Relaxed structures: Ag5Zn8 with Cu on 3 of 10 Ag sites

The cell and atoms relaxed within their starting symmetry. The learned potential PET-MAD chose the sites of any additives.

The crystal (Ag7Cu3Zn16), relaxed in r2SCAN:
{"group": "R3m", "cell": {"a": 13.011, "c": 7.748}, "sites": [["Ag", "3a", 0, 0, 0.7109], ["Ag", "9b", 0.2123, 0.4245, 0.7668], ["Ag", "9b", 0.2128, 0.4256, 0.3912], ["Cu", "9b", 0.1106, 0.2211, 0.2313], ["Zn", "3a", 0, 0, 0.1116], ["Zn", "9b", 0.0967, 0.1934, 0.9093], ["Zn", "9b", 0.1029, 0.5514, 0.2462], ["Zn", "9b", 0.1367, 0.0683, 0.4086], ["Zn", "18c", 0.0466, 0.3502, 0.0529]]}
